Relaxed point defects in AlGeO3 (P-31m)

Each is one defect in a periodic cell, named by the atoms that it adds and removes. Nearby atoms may have rearranged, and its site needn't be the most stable one. Unless it was free, the lattice is the bulk crystal's, which may come from another functional.

One interstitial Ge atom (Al16Ge17O48, charge -4), loosely relaxed in r2SCAN:
81
Lattice="-4.8216 -8.3513 0 -9.6432 0 0 0 0 -11.5696" pbc="T T T"
Al -7.242 -6.99 -11.561
Al -4.757 -2.789 -11.558
Al -2.394 -1.389 -11.41
O -12.752 -8.326 -11.058
O -10.479 -6.895 -11.059
O -12.87 -5.658 -11.03
O -5.633 -6.867 -10.662
O -10.319 -4.189 -10.689
O -5.677 -1.456 -10.674
O -8.096 -8.314 -10.552
O -8.071 -5.6 -10.611
O -5.553 -4.197 -10.599
O -3.181 -2.864 -10.555
O -8.021 -2.716 -10.616
O -10.365 -1.348 -10.56
Ge -14.189 -8.155 -9.886
Ge -9.938 -8.231 -9.886
Ge -11.953 -4.504 -9.888
Ge -7.221 -4.17 -9.929
Ge -12.027 -6.952 -8.829
Ge -7.244 -4.182 -7.433
Ge -2.474 -3.947 -7.443
Ge -4.616 -0.106 -7.437
Ge -0.214 -0.14 -7.441
O -4.066 -7.007 -6.678
O -8.825 -6.884 -6.664
O -6.433 -5.629 -6.737
O -11.289 -5.528 -6.687
O -8.908 -4.171 -6.748
O -6.404 -2.751 -6.738
O -8.798 -1.468 -6.674
O -6.394 -0.016 -6.69
O -4.132 -4.201 -6.648
O -1.546 -2.656 -6.533
O -3.96 -1.542 -6.52
O -1.793 -0.007 -6.523
Al -12.071 -6.969 -5.732
Al -9.692 -5.567 -5.727
Al -4.832 -5.61 -5.715
Al -7.227 -1.379 -5.727
Al -7.285 -6.951 -5.636
Al -9.627 -2.77 -5.65
Al -4.838 -2.83 -5.629
Al -2.427 -1.402 -5.523
O -8.061 -2.73 -4.655
O -10.52 -6.89 -4.644
O -5.695 -6.861 -4.608
O -12.914 -5.667 -4.636
O -8.111 -5.615 -4.65
O -10.341 -4.193 -4.621
O -5.581 -4.213 -4.646
O -5.713 -1.496 -4.609
O -7.952 -0.003 -4.645
O -7.988 -8.334 -4.542
O -3.285 -2.751 -4.535
O -10.469 -1.472 -4.545
Ge -4.818 -8.327 -4.037
Ge -12.043 -4.219 -4.035
Ge -7.25 -4.186 -4.035
Ge -4.876 -0.01 -4.029
Ge -7.212 -4.171 -1.733
Ge -2.429 -4.068 -1.716
Ge -0.054 -0.067 -1.711
Ge -4.704 -0.016 -1.713
O -4.038 -6.866 -1.384
O -11.148 -5.568 -1.38
O -6.468 -0.068 -1.388
O -8.686 -6.859 -1.214
O -4.147 -4.11 -1.192
O -8.802 -1.545 -1.215
O -6.415 -5.634 -1.118
O -8.881 -4.128 -1.132
O -6.339 -2.749 -1.126
O -1.565 -2.665 -1.046
O -3.919 -1.464 -1.033
O -1.698 -0.027 -1.029
Al -12.037 -6.953 -0.478
Al -4.839 -5.58 -0.195
Al -9.617 -5.526 -0.216
Al -7.183 -1.409 -0.213
Al -9.638 -2.733 -0.01

One interstitial Ge atom (Al16Ge17O48, charge +3, atomic moments summing to 0.9 μB), loosely relaxed in r2SCAN:
81
Lattice="-4.8216 -8.3513 0 -9.6432 0 0 0 0 -11.5696" pbc="T T T"
Al -12.032 -6.924 -11.552
Al -4.814 -2.834 -11.555
Al -9.697 -2.777 -11.55
O -7.929 -8.337 -10.568
O -5.708 -6.869 -10.568
O -8.09 -5.677 -10.568
O -10.477 -6.881 -10.522
O -12.893 -5.637 -10.528
O -10.385 -4.166 -10.529
O -5.556 -4.198 -10.522
O -3.271 -2.73 -10.528
O -0.872 -1.452 -10.519
O -8.002 -2.699 -10.333
O -5.742 -1.396 -10.311
O -7.992 -0.087 -10.316
Ge -4.975 -8.311 -9.87
Ge -9.544 -8.249 -9.875
Ge -7.209 -4.319 -9.876
Ge -2.419 -4.177 -9.879
Ge -7.239 -1.384 -8.683
Ge -9.508 -8.309 -7.504
Ge -4.942 -8.246 -7.503
Ge -7.279 -4.317 -7.504
Ge -2.423 -4.173 -7.497
O -6.487 -2.692 -7.054
O -6.495 -0.092 -7.068
O -8.751 -1.392 -7.049
O -4.009 -6.878 -6.855
O -8.931 -4.195 -6.856
O -3.97 -1.449 -6.853
O -6.557 -8.333 -6.807
O -8.779 -6.865 -6.809
O -6.397 -5.674 -6.808
O -11.238 -5.634 -6.847
O -4.101 -4.162 -6.846
O -11.216 -2.726 -6.846
Al -12.1 -6.918 -5.822
Al -9.673 -5.575 -5.786
Al -4.833 -5.545 -5.784
Al -9.67 -2.827 -5.824
Al -4.786 -2.773 -5.822
Al -7.245 -1.392 -5.759
Al -2.405 -1.401 -5.783
Al -7.245 -6.957 -5.704
O -10.511 -6.978 -4.855
O -12.802 -8.348 -4.845
O -3.27 -5.613 -4.755
O -10.395 -4.187 -4.758
O -5.626 -4.121 -4.849
O -8.082 -2.725 -4.842
O -3.247 -2.721 -4.756
O -10.418 -1.426 -4.85
O -5.67 -1.446 -4.845
O -5.651 -6.892 -4.725
O -8.099 -5.612 -4.725
O -3.162 -0.018 -4.724
Ge -14.451 -8.346 -4.115
Ge -7.26 -4.155 -4.114
Ge -2.421 -4.174 -4.1
Ge -4.842 -0.022 -4.114
Ge -9.679 -8.349 -1.69
Ge -7.226 -4.157 -1.69
Ge -2.419 -4.177 -1.704
Ge -9.644 -0.025 -1.689
O -8.835 -6.895 -1.082
O -6.389 -5.615 -1.081
O -1.682 -0.023 -1.081
O -13.619 -6.979 -0.955
O -11.218 -5.619 -1.05
O -4.09 -4.192 -1.049
O -8.861 -4.125 -0.959
O -6.402 -2.727 -0.964
O -1.595 -2.724 -1.048
O -8.816 -1.451 -0.962
O -4.069 -1.429 -0.953
O -6.505 -0.003 -0.96
Al -7.242 -6.961 -0.102
Al -4.813 -5.579 -0.021
Al -9.654 -5.548 -0.023
Al -7.243 -1.395 -0.045
Al -2.437 -1.406 -0.021

One interstitial Ge atom (Al16Ge17O48, charge -1, atomic moments summing to 0.6 μB), loosely relaxed in r2SCAN:
81
Lattice="-4.8216 -8.3513 0 -9.6432 0 0 0 0 -11.5696" pbc="T T T"
Al -7.105 -6.858 -11.566
Al -7.223 -1.231 -11.531
O -3.231 -2.647 -10.767
O -3.156 -5.433 -10.69
O -0.901 -1.42 -10.693
O -7.908 -8.283 -10.564
O -12.664 -8.106 -10.598
O -10.386 -6.784 -10.581
O -5.52 -6.689 -10.623
O -7.99 -5.529 -10.571
O -10.315 -4.099 -10.621
O -5.511 -4.029 -10.616
O -5.601 -1.331 -10.601
O -8.015 -2.619 -10.518
Ge -9.605 -8.247 -9.911
Ge -7.16 -4.078 -9.907
Ge -2.309 -3.952 -9.879
Ge -4.076 -7.051 -9.488
Ge -1.738 -1.38 -9.066
Ge -12.118 -4.356 -7.481
Ge -7.241 -4.28 -7.47
Ge -9.7 -0.156 -7.508
Ge -4.848 -0.089 -7.462
O -8.822 -7.016 -6.778
O -11.251 -5.77 -6.78
O -6.436 -5.734 -6.788
O -8.923 -4.298 -6.833
O -4.131 -4.307 -6.772
O -11.275 -2.886 -6.754
O -6.416 -2.834 -6.795
O -4.02 -1.544 -6.803
O -6.52 -0.12 -6.808
O -8.834 -1.575 -6.739
O -13.707 -7.092 -6.612
O -1.683 -0.102 -6.62
Al -9.673 -5.68 -5.777
Al -9.669 -2.898 -5.761
Al -4.851 -2.897 -5.766
Al -7.271 -1.508 -5.756
Al -12.101 -7.089 -5.732
Al -7.258 -7.072 -5.702
Al -4.861 -5.7 -5.719
Al -2.439 -1.499 -5.705
O -10.519 -7.003 -4.737
O -12.912 -5.727 -4.69
O -8.111 -5.728 -4.703
O -10.389 -4.296 -4.738
O -5.586 -4.282 -4.721
O -8.096 -2.851 -4.734
O -3.295 -2.829 -4.722
O -10.504 -1.585 -4.652
O -5.689 -1.564 -4.714
O -7.958 -0.137 -4.659
O -3.198 -0.115 -4.679
O -5.72 -6.971 -4.615
Ge -12.066 -4.271 -4.106
Ge -7.256 -4.279 -4.084
Ge -9.661 -0.101 -4.071
Ge -4.876 -0.096 -4.087
Ge -12.004 -4.108 -1.772
Ge -14.394 -8.252 -1.694
Ge -9.601 -8.215 -1.745
Ge -7.194 -4.056 -1.729
O -3.903 -6.758 -1.175
O -4.069 -4.05 -1.196
O -11.142 -2.647 -1.227
O -3.951 -1.334 -1.157
O -11.263 -8.247 -1.103
O -6.448 -8.215 -1.109
O -8.725 -6.81 -1.068
O -11.11 -5.532 -1.133
O -6.357 -5.509 -1.111
O -8.843 -4.062 -1.061
O -6.385 -2.591 -1.096
O -8.748 -1.335 -1.016
Al -4.779 -5.413 -0.161
Al -2.358 -1.319 -0.244
Al -11.953 -6.836 -0.142
Al -4.809 -2.657 -0.122
Al -9.552 -5.465 -0.047
Al -9.596 -2.677 -0.032

One interstitial Ge atom (Al16Ge17O48, charge -3, atomic moments summing to 0.5 μB), loosely relaxed in r2SCAN:
81
Lattice="-4.8216 -8.3513 0 -9.6432 0 0 0 0 -11.5696" pbc="T T T"
Al -7.067 -6.805 -11.542
Al -7.229 -1.141 -11.492
O -3.254 -2.602 -10.892
O -3.101 -5.287 -10.798
O -10.292 -4.066 -10.713
O -0.909 -1.39 -10.719
O -7.936 -8.188 -10.65
O -10.349 -6.731 -10.599
O -5.488 -6.602 -10.572
O -7.98 -5.468 -10.597
O -5.512 -3.949 -10.634
O -5.595 -1.275 -10.619
O -12.648 -8.013 -10.541
O -8.003 -2.564 -10.516
Ge -9.572 -8.204 -9.92
Ge -7.149 -4.029 -9.914
Ge -2.272 -3.807 -9.886
Ge -4.039 -6.936 -9.323
Ge -1.535 -1.69 -8.946
Ge -12.233 -4.584 -7.587
Ge -9.74 -0.235 -7.622
Ge -7.242 -4.326 -7.469
Ge -4.843 -0.134 -7.478
O -8.827 -7.068 -6.763
O -6.451 -5.781 -6.775
O -8.927 -4.361 -6.84
O -6.425 -2.884 -6.779
O -4.051 -1.589 -6.779
O -6.513 -0.178 -6.795
O -11.254 -5.851 -6.715
O -4.169 -4.368 -6.698
O -11.339 -3.011 -6.721
O -8.84 -1.61 -6.734
O -1.672 -0.14 -6.597
O -13.721 -7.153 -6.534
Al -9.69 -5.734 -5.764
Al -9.709 -2.951 -5.811
Al -7.291 -1.554 -5.759
Al -12.116 -7.141 -5.705
Al -7.262 -7.131 -5.698
Al -4.861 -5.757 -5.684
Al -4.858 -2.951 -5.742
Al -2.443 -1.57 -5.744
O -8.123 -2.905 -4.754
O -10.526 -7.063 -4.719
O -8.121 -5.781 -4.692
O -10.372 -4.345 -4.715
O -5.609 -4.333 -4.693
O -3.315 -2.853 -4.693
O -10.513 -1.637 -4.65
O -5.708 -1.621 -4.687
O -3.205 -0.174 -4.676
O -5.747 -7.006 -4.575
O -12.916 -5.775 -4.624
O -7.953 -0.201 -4.622
Ge -12.061 -4.298 -4.108
Ge -7.283 -4.318 -4.077
Ge -4.88 -0.154 -4.075
Ge -9.674 -0.149 -4.082
Ge -2.367 -4.056 -1.763
Ge -4.744 -8.205 -1.699
Ge -9.613 -8.14 -1.749
Ge -7.167 -4.017 -1.734
O -4.11 -4.007 -1.277
O -1.495 -2.575 -1.281
O -3.903 -6.72 -1.166
O -11.093 -5.503 -1.189
O -3.95 -1.259 -1.201
O -11.27 -8.172 -1.083
O -6.432 -8.152 -1.103
O -8.707 -6.725 -1.138
O -6.329 -5.461 -1.094
O -8.822 -3.997 -1.096
O -6.391 -2.525 -1.124
O -8.729 -1.271 -0.998
Al -4.808 -2.594 -0.18
Al -2.368 -1.252 -0.206
Al -11.954 -6.747 -0.098
Al -9.541 -5.414 -0.095
Al -4.739 -5.353 -0.128
Al -9.604 -2.623 -0.052

One interstitial O atom (Al16Ge16O49, charge +2), loosely relaxed in r2SCAN:
81
Lattice="-4.8216 -8.3513 0 -9.6432 0 0 0 0 -11.5696" pbc="T T T"
Al -4.873 -5.557 -11.557
Al -9.694 -2.774 -11.551
Al -12.08 -6.913 -11.509
Al -7.259 -1.42 -11.505
O -5.874 -6.812 -10.584
O -8.129 -5.594 -10.594
O -10.441 -4.163 -10.555
O -5.619 -4.169 -10.556
O -3.308 -2.737 -10.593
O -1.051 -1.52 -10.576
O -7.885 -8.341 -10.465
O -10.453 -6.891 -10.517
O -3.302 -5.615 -10.501
O -8.122 -2.719 -10.494
O -5.634 -1.439 -10.517
O -12.539 -8.34 -10.295
Ge -7.28 -4.185 -9.888
Ge -2.463 -4.151 -9.892
Ge -9.658 -8.341 -9.849
Ge -6.007 -8.339 -9.753
O -13.685 -8.323 -9.424
O -6.033 -8.342 -7.972
Ge -13.903 -8.344 -7.616
Ge -9.576 -8.343 -7.457
Ge -12.008 -4.167 -7.489
Ge -7.185 -4.175 -7.491
O -13.463 -6.836 -6.88
O -8.638 -1.505 -6.892
O -11.267 -8.345 -6.837
O -8.711 -6.908 -6.808
O -11.144 -5.596 -6.82
O -6.375 -5.636 -6.808
O -8.847 -4.168 -6.809
O -4.027 -4.173 -6.806
O -11.199 -2.704 -6.811
O -6.321 -2.745 -6.821
O -3.891 -1.429 -6.809
Al -11.963 -6.929 -5.762
Al -4.774 -5.569 -5.823
Al -9.607 -5.519 -5.776
Al -9.595 -2.77 -5.829
Al -4.785 -2.819 -5.776
Al -7.141 -1.411 -5.765
Al -7.257 -6.818 -5.663
Al -2.436 -1.52 -5.667
O -5.608 -6.988 -4.923
O -0.784 -1.345 -4.935
O -12.74 -8.346 -4.784
O -7.885 -8.344 -4.785
O -10.403 -6.892 -4.757
O -5.581 -1.446 -4.757
O -12.864 -5.654 -4.744
O -8.069 -5.569 -4.67
O -5.536 -4.202 -4.74
O -10.359 -4.134 -4.743
O -3.245 -2.767 -4.672
O -8.043 -2.683 -4.748
Ge -14.398 -8.345 -4.109
Ge -9.588 -8.345 -4.097
Ge -12.019 -4.227 -4.069
Ge -7.199 -4.11 -4.073
Ge -9.752 -8.342 -1.688
Ge -2.456 -4.214 -1.7
Ge -7.28 -4.115 -1.698
Ge -4.846 -8.344 -1.648
O -6.561 -8.342 -1.103
O -8.889 -6.903 -1.064
O -6.423 -5.585 -1.134
O -4.128 -4.187 -1.061
O -8.95 -4.143 -1.057
O -1.6 -2.744 -1.13
O -4.067 -1.428 -1.061
O -11.394 -8.342 -0.97
O -11.263 -5.642 -1.025
O -6.442 -2.69 -1.024
O -4.034 -6.935 -0.925
O -8.855 -1.397 -0.918
Al -7.309 -6.865 -0.176
Al -2.487 -1.465 -0.173
Al -9.694 -5.534 -0.012
Al -4.872 -2.798 -0.012

One interstitial O atom (Al16Ge16O49, charge -2), loosely relaxed in r2SCAN:
81
Lattice="-4.8216 -8.3513 0 -9.6432 0 0 0 0 -11.5696" pbc="T T T"
Al -9.669 -2.842 -11.524
Al -2.42 -1.459 -11.524
O -12.779 -5.458 -11.133
O -12.785 -8.33 -10.613
O -10.484 -6.955 -10.633
O -5.613 -6.903 -10.611
O -10.399 -4.262 -10.606
O -5.574 -4.222 -10.63
O -3.285 -2.802 -10.605
O -8.052 -5.665 -10.541
O -8.064 -2.755 -10.506
O -5.674 -1.468 -10.539
O -10.458 -1.444 -10.504
O -3.146 -0.025 -10.506
Ge -14.423 -8.314 -9.889
Ge -7.206 -4.217 -9.891
Ge -4.842 -0.012 -9.891
Ge -12.117 -4.321 -9.836
O -12.834 -5.604 -8.738
Ge -14.425 -8.323 -7.454
Ge -9.639 -8.344 -7.458
Ge -12.097 -4.298 -7.547
Ge -7.191 -4.188 -7.458
O -11.299 -8.348 -6.779
O -6.466 -8.348 -6.818
O -8.784 -6.906 -6.804
O -6.365 -5.629 -6.779
O -8.857 -4.187 -6.794
O -6.371 -2.73 -6.805
O -8.78 -1.443 -6.818
O -3.98 -1.435 -6.796
O -4.055 -4.164 -6.652
O -11.219 -2.775 -6.699
O -13.636 -6.96 -6.636
O -11.18 -5.612 -6.646
Al -7.205 -6.97 -5.767
Al -9.654 -2.795 -5.784
Al -7.218 -1.394 -5.767
Al -2.377 -1.43 -5.784
Al -12.022 -6.943 -5.701
Al -9.628 -5.561 -5.727
Al -4.787 -5.555 -5.701
Al -4.784 -2.791 -5.731
O -10.432 -6.929 -4.683
O -5.665 -6.892 -4.67
O -8.05 -5.641 -4.719
O -5.568 -4.169 -4.684
O -8.059 -2.722 -4.741
O -5.644 -1.464 -4.721
O -10.447 -1.437 -4.737
O -7.921 -0.023 -4.669
O -3.112 -0.012 -4.74
O -12.872 -5.635 -4.629
O -10.31 -4.168 -4.641
O -3.238 -2.686 -4.647
Ge -7.244 -4.172 -4.081
Ge -9.622 -0.004 -4.088
Ge -4.776 -0.032 -4.083
Ge -12.015 -4.153 -4.037
Ge -12.075 -4.242 -1.654
Ge -7.236 -4.185 -1.706
Ge -9.681 -0.099 -1.72
Ge -4.8 -0.023 -1.703
O -11.086 -5.727 -1.285
O -4.212 -4.128 -1.287
O -13.652 -6.974 -1.192
O -8.768 -6.941 -1.051
O -6.423 -5.674 -1.109
O -6.496 -0.065 -1.109
O -8.88 -4.194 -1.032
O -11.225 -2.772 -1.026
O -6.421 -2.732 -1.049
O -8.826 -1.514 -1.029
O -3.987 -1.452 -1.03
O -1.69 -0.066 -1.03
Al -12.038 -6.976 -0.182
Al -4.818 -5.578 -0.183
Al -9.642 -5.597 -0.051
Al -7.219 -7.002 -0.007
Al -4.819 -2.813 -0.049
Al -7.247 -1.418 -0.007

One interstitial O atom (Al16Ge16O49, charge +1, atomic moments summing to 0.9 μB), loosely relaxed in r2SCAN:
81
Lattice="-4.8216 -8.3513 0 -9.6432 0 0 0 0 -11.5696" pbc="T T T"
Al -12.055 -6.929 -11.567
Al -7.234 -1.403 -11.565
Al -4.869 -5.59 -11.525
Al -9.69 -2.745 -11.526
O -10.414 -6.867 -10.577
O -8.125 -5.575 -10.594
O -10.425 -4.161 -10.559
O -5.603 -4.174 -10.558
O -3.305 -2.76 -10.595
O -5.592 -1.466 -10.578
O -12.337 -8.341 -10.466
O -5.889 -6.839 -10.531
O -3.279 -5.623 -10.529
O -8.101 -2.71 -10.528
O -1.071 -1.5 -10.532
O -7.912 -8.343 -10.44
Ge -9.708 -8.343 -9.877
Ge -7.271 -4.165 -9.905
Ge -2.449 -4.169 -9.906
Ge -5.978 -8.344 -9.596
O -9.053 -0.004 -9.184
O -6.277 -8.341 -7.688
Ge -14.078 -8.343 -7.475
Ge -9.625 -8.343 -7.483
Ge -12.01 -4.183 -7.5
Ge -7.189 -4.149 -7.499
O -8.749 -6.893 -6.862
O -3.928 -1.441 -6.86
O -11.271 -8.343 -6.779
O -13.491 -6.841 -6.803
O -11.158 -5.604 -6.81
O -6.355 -5.608 -6.844
O -8.849 -4.163 -6.813
O -4.027 -4.171 -6.814
O -11.177 -2.725 -6.84
O -6.337 -2.729 -6.81
O -8.67 -1.492 -6.798
Al -7.239 -6.847 -5.791
Al -4.768 -5.557 -5.804
Al -9.604 -5.53 -5.791
Al -9.589 -2.777 -5.801
Al -4.783 -2.803 -5.79
Al -2.418 -1.489 -5.786
Al -11.974 -6.932 -5.729
Al -7.153 -1.402 -5.727
O -7.878 -8.342 -4.883
O -5.625 -6.979 -4.921
O -0.804 -1.357 -4.915
O -12.748 -8.342 -4.723
O -10.394 -6.886 -4.749
O -12.855 -5.628 -4.717
O -8.042 -5.602 -4.731
O -5.523 -4.194 -4.741
O -10.346 -4.141 -4.74
O -8.032 -2.707 -4.714
O -3.222 -2.733 -4.729
O -5.572 -1.447 -4.747
Ge -14.43 -8.343 -4.094
Ge -9.545 -8.342 -4.132
Ge -12.015 -4.181 -4.08
Ge -7.193 -4.155 -4.082
Ge -9.676 -8.343 -1.737
Ge -2.447 -4.185 -1.701
Ge -7.269 -4.15 -1.699
Ge -4.865 -8.342 -1.636
O -11.339 -8.343 -1.108
O -6.569 -8.343 -1.08
O -8.847 -6.894 -1.084
O -11.246 -5.623 -1.062
O -6.414 -5.607 -1.102
O -4.123 -4.203 -1.071
O -8.945 -4.131 -1.071
O -6.425 -2.712 -1.061
O -1.592 -2.728 -1.103
O -4.026 -1.442 -1.085
O -4.036 -6.932 -0.944
O -8.859 -1.4 -0.942
Al -7.305 -6.885 -0.117
Al -2.485 -1.449 -0.119
Al -9.676 -5.521 -0.045
Al -4.855 -2.814 -0.045

One interstitial O atom (Al16Ge16O49, charge -1, atomic moments summing to 0.7 μB), loosely relaxed in r2SCAN:
81
Lattice="-4.8216 -8.3513 0 -9.6432 0 0 0 0 -11.5696" pbc="T T T"
Al -9.652 -2.834 -11.54
Al -2.417 -1.443 -11.539
O -12.829 -5.553 -11.037
O -12.792 -8.344 -10.605
O -10.492 -6.95 -10.622
O -5.62 -6.917 -10.605
O -10.391 -4.25 -10.576
O -5.562 -4.229 -10.62
O -3.273 -2.792 -10.575
O -8.055 -5.662 -10.541
O -8.062 -2.76 -10.512
O -10.468 -1.466 -10.51
O -5.665 -1.474 -10.54
O -3.148 -0.029 -10.512
Ge -12.104 -4.302 -9.962
Ge -14.44 -8.344 -9.9
Ge -7.202 -4.219 -9.893
Ge -4.841 -0.013 -9.893
O -12.725 -5.384 -8.683
Ge -14.43 -8.33 -7.46
Ge -9.637 -8.346 -7.459
Ge -7.198 -4.186 -7.46
Ge -12.079 -4.26 -7.412
O -11.298 -8.347 -6.783
O -8.788 -6.909 -6.799
O -6.367 -5.625 -6.783
O -8.867 -4.19 -6.797
O -11.215 -2.763 -6.762
O -6.376 -2.733 -6.8
O -8.784 -1.448 -6.828
O -3.983 -1.442 -6.796
O -1.649 0 -6.828
O -13.623 -6.933 -6.696
O -11.172 -5.616 -6.634
O -4.065 -4.154 -6.636
Al -7.206 -6.969 -5.773
Al -9.635 -2.795 -5.788
Al -7.22 -1.394 -5.773
Al -2.39 -1.41 -5.788
Al -12.024 -6.959 -5.698
Al -9.616 -5.573 -5.714
Al -4.802 -5.562 -5.699
Al -4.805 -2.784 -5.715
O -10.459 -1.453 -4.764
O -10.438 -6.928 -4.673
O -5.659 -6.908 -4.693
O -8.047 -5.642 -4.715
O -10.323 -4.159 -4.67
O -5.568 -4.172 -4.673
O -8.061 -2.722 -4.742
O -3.227 -2.689 -4.672
O -5.65 -1.458 -4.716
O -7.941 -0.023 -4.693
O -3.114 -0.011 -4.741
O -12.877 -5.64 -4.642
Ge -12.021 -4.158 -4.063
Ge -7.245 -4.171 -4.077
Ge -9.633 -0.022 -4.097
Ge -4.777 -0.029 -4.076
Ge -12.058 -4.217 -1.702
Ge -7.245 -4.189 -1.702
Ge -9.68 -0.102 -1.727
Ge -4.796 -0.036 -1.701
O -13.651 -6.979 -1.201
O -11.12 -5.697 -1.235
O -4.164 -4.145 -1.236
O -8.779 -6.946 -1.051
O -6.425 -5.674 -1.107
O -6.491 -0.07 -1.107
O -8.894 -4.2 -1.03
O -11.223 -2.774 -1.017
O -6.414 -2.744 -1.049
O -8.821 -1.513 -1.034
O -3.98 -1.469 -1.028
O -1.689 -0.064 -1.035
Al -12.046 -6.997 -0.182
Al -4.827 -5.598 -0.183
Al -7.224 -7.001 -0.008
Al -9.638 -5.607 -0.046
Al -4.826 -2.818 -0.045
Al -7.24 -1.424 -0.007

Al in place of one Ge atom (Al17Ge15O48, charge +1), loosely relaxed in r2SCAN:
80
Lattice="-4.8216 -8.3513 0 -9.6432 0 0 0 0 -11.5696" pbc="T T T"
Al -12.058 -6.963 -11.533
Al -7.256 -6.943 -11.534
Al -4.854 -5.556 -11.534
Al -9.676 -2.797 -11.534
Al -7.236 -1.387 -11.533
Al -2.436 -1.408 -11.533
O -10.489 -6.898 -10.519
O -5.683 -6.894 -10.515
O -8.098 -5.617 -10.519
O -3.268 -5.623 -10.521
O -10.404 -4.187 -10.52
O -5.582 -4.164 -10.52
O -8.09 -2.726 -10.521
O -3.276 -2.736 -10.519
O -5.668 -1.453 -10.518
O -0.863 -1.458 -10.513
O -7.981 0.001 -10.512
O -3.17 0 -10.523
Al -0.021 -0.001 -10.2
Ge -7.254 -4.173 -9.887
Ge -2.432 -4.179 -9.879
Ge -4.839 0 -9.885
Ge -7.241 -4.188 -7.492
Ge -2.419 -4.162 -7.501
Ge -4.85 0.001 -7.494
O -3.97 -6.85 -6.929
O -8.792 -1.5 -6.929
O -1.74 0 -6.925
O -8.847 -6.903 -6.822
O -11.22 -5.599 -6.822
O -6.41 -5.624 -6.81
O -8.908 -4.198 -6.821
O -4.084 -4.152 -6.821
O -6.397 -2.75 -6.823
O -1.59 -2.728 -6.809
O -4.025 -1.447 -6.821
O -6.508 0 -6.808
Ge -4.83 -8.35 -6.632
Al -12.026 -6.921 -5.819
Al -7.299 -6.942 -5.819
Al -9.658 -5.568 -5.766
Al -4.825 -5.512 -5.819
Al -9.646 -2.837 -5.818
Al -4.836 -2.783 -5.766
Al -7.206 -1.429 -5.819
Al -2.476 -1.408 -5.819
O -12.938 -8.35 -4.906
O -5.61 -7.01 -4.901
O -0.789 -1.34 -4.899
O -3.268 -5.634 -4.761
O -8.089 -2.716 -4.761
O -3.151 0.001 -4.76
O -10.504 -6.909 -4.731
O -8.074 -5.63 -4.732
O -10.397 -4.164 -4.731
O -5.575 -4.186 -4.731
O -3.251 -2.721 -4.732
O -5.682 -1.442 -4.731
Ge -7.254 -4.165 -4.079
Ge -2.432 -4.186 -4.076
Ge -4.823 0 -4.076
Ge -0.017 0.001 -3.954
Ge -7.254 -4.168 -1.668
Ge -2.432 -4.182 -1.668
Ge -4.833 0 -1.672
Ge -0.021 0 -1.591
O -8.82 -6.901 -1.031
O -4.002 -6.897 -1.029
O -11.24 -5.632 -1.031
O -6.417 -5.623 -1.037
O -8.929 -4.171 -1.033
O -4.107 -4.181 -1.033
O -6.418 -2.718 -1.032
O -1.595 -2.727 -1.036
O -8.824 -1.454 -1.026
O -3.999 -1.45 -1.031
O -6.512 0 -1.036
O -1.701 -0.001 -1.03
Al -9.663 -5.567 0.001
Al -4.841 -2.784 0.001

Al in place of one Ge atom (Al17Ge15O48, charge +3), loosely relaxed in r2SCAN:
80
Lattice="-4.8216 -8.3513 0 -9.6432 0 0 0 0 -11.5696" pbc="T T T"
Al -12.111 -6.987 -11.475
Al -9.709 -5.555 -11.545
Al -4.893 -5.601 -11.49
Al -4.886 -2.793 -11.546
Al -9.713 -2.744 -11.488
Al -7.292 -1.362 -11.474
O -5.824 -6.88 -10.577
O -8.129 -5.612 -10.56
O -3.305 -2.734 -10.562
O -1.002 -1.465 -10.571
O -10.49 -6.915 -10.473
O -3.303 -5.614 -10.48
O -10.445 -4.172 -10.514
O -5.625 -4.172 -10.518
O -8.123 -2.735 -10.481
O -5.675 -1.433 -10.475
O -12.747 -8.35 -10.414
O -7.932 -8.348 -10.449
Ge -7.294 -4.188 -9.875
Ge -2.472 -4.159 -9.876
Al -6.204 -8.346 -9.753
Ge -4.845 0 -9.823
O -6.055 -8.345 -8.014
Ge -14.075 -8.346 -7.46
Ge -12.023 -4.168 -7.461
Ge -7.203 -4.18 -7.465
Ge -4.755 -0.003 -7.425
O -13.46 -6.821 -6.947
O -8.654 -1.52 -6.927
O -8.724 -6.911 -6.772
O -11.16 -5.592 -6.796
O -6.395 -5.635 -6.785
O -8.863 -4.18 -6.779
O -4.044 -4.17 -6.787
O -6.34 -2.755 -6.796
O -1.572 -2.712 -6.778
O -3.903 -1.441 -6.762
O -6.433 -0.001 -6.799
Al -11.964 -6.945 -5.764
Al -4.796 -5.564 -5.815
Al -9.622 -2.793 -5.8
Al -7.144 -1.406 -5.761
Al -9.624 -5.538 -5.746
Al -4.802 -2.815 -5.746
Al -7.276 -6.828 -5.634
Al -2.455 -1.529 -5.615
O -5.599 -7.032 -4.976
O -0.785 -1.353 -4.926
O -7.892 -8.35 -4.755
O -12.888 -5.672 -4.751
O -7.966 -0.001 -4.828
O -10.423 -6.902 -4.725
O -10.384 -4.154 -4.713
O -5.561 -4.209 -4.718
O -8.061 -2.687 -4.75
O -5.603 -1.454 -4.72
O -8.076 -5.57 -4.638
O -3.26 -2.792 -4.636
Ge -9.588 -0.004 -4.069
Ge -4.776 -0.001 -4.066
Ge -12.045 -4.258 -4.041
Ge -7.22 -4.103 -4.047
Ge -4.91 0.001 -1.669
Ge -4.864 -8.348 -1.604
Ge -2.476 -4.242 -1.649
Ge -7.298 -4.106 -1.647
O -6.591 -8.35 -1.125
O -6.438 -5.575 -1.106
O -1.616 -2.773 -1.102
O -11.379 -8.348 -1.02
O -8.891 -6.906 -1.019
O -4.035 -6.919 -0.954
O -11.282 -5.656 -0.964
O -4.14 -4.197 -1
O -8.963 -4.147 -1.005
O -6.46 -2.689 -0.972
O -8.858 -1.425 -0.954
O -4.068 -1.439 -1.016
Al -7.289 -6.881 -0.148
Al -2.466 -1.465 -0.148
